Relaxed structures from a DFT study of the aqueous oxidation of the Si-Si bond of Si(SiH3)F2-SiH3 (a cluster model of silicon) by H2O2; 3 further explicit waters, multistep oxidation

They can include metastable forms and fragments. Learned potentials proposed many of the starting structures.

The reactants' complex (2 F, 14 H, 5 O and 3 Si atoms, singlet), relaxed in B3LYP-D4 in a continuum of water:
24
pbc="F F F"
F -1.354 -1.13 1.643
Si 0.208 -0.895 2.059
F 0.076 -0.865 3.696
Si 0.879 1.278 1.447
Si 1.502 -2.793 1.548
O -0.604 -1.719 -1.36
O 0.479 -1.063 -0.675
O -1.384 2.336 -1.846
O 0.928 0.911 -2.393
O -2.565 0.029 -0.82
H 2.069 1.205 0.564
H 1.232 2.05 2.667
H -0.227 1.968 0.739
H 0.762 -3.707 0.646
H 1.826 -3.521 2.805
H 2.772 -2.363 0.913
H -1.377 -1.112 -1.171
H 0.726 -0.324 -1.307
H -1.845 2.779 -2.575
H -1.256 3.022 -1.171
H 0.153 1.501 -2.239
H 1.705 1.448 -2.171
H -2.504 0.079 0.147
H -2.202 0.884 -1.146

The products' complex (2 F, 14 H, 5 O and 3 Si atoms, singlet), relaxed in B3LYP-D4 in a continuum of water:
24
pbc="F F F"
F 1.631 -1.443 -2.825
Si 0.636 -0.935 -1.648
F 1.62 0.015 -0.791
Si -1.157 0.19 -2.628
Si -0.657 -3.076 0.282
O 0.3 -2.261 -0.796
O 2.025 2.299 1.804
O -0.144 2.878 0.221
O -0.95 0.252 0.476
O 0.75 -0.004 2.579
H -1.134 -0.059 -4.092
H -2.424 -0.331 -2.065
H -1.034 1.645 -2.38
H -0.256 -2.728 1.662
H -0.442 -4.52 0.043
H -2.078 -2.731 0.055
H 1.295 0.797 2.373
H 2.103 2.975 2.495
H 1.29 2.61 1.218
H 0.059 3.039 -0.713
H -1.865 0.09 0.75
H -0.52 1.965 0.245
H -0.394 0.093 1.282
H 1.345 -0.758 2.453

An intermediate (2 F, 14 H, 5 O and 3 Si atoms, singlet), relaxed in B3LYP-D4 in a continuum of water:
24
pbc="F F F"
F 0.847 1.804 -0.803
Si 0.95 0.197 -1.272
F 0.776 0.696 -2.926
Si 3.14 -0.586 -1.647
Si -1.052 -1.045 -1.488
O 2.13 0.202 1.211
O 0.954 -0.304 0.508
O -1.358 2.699 0.657
O -2.896 -0.995 2.234
O -0.862 0.588 2.049
H 4.13 0.527 -1.591
H 3.245 -1.181 -3.009
H 3.578 -1.628 -0.679
H -2.165 -0.132 -1.875
H -0.887 -2.028 -2.596
H -1.492 -1.804 -0.286
H 2.499 -0.617 1.585
H -0.144 0.161 1.437
H -0.639 2.566 0.008
H -2.179 2.65 0.14
H -2.817 -1.706 1.576
H -2.941 -1.449 3.091
H -1.158 1.433 1.555
H -1.657 -0.047 2.121
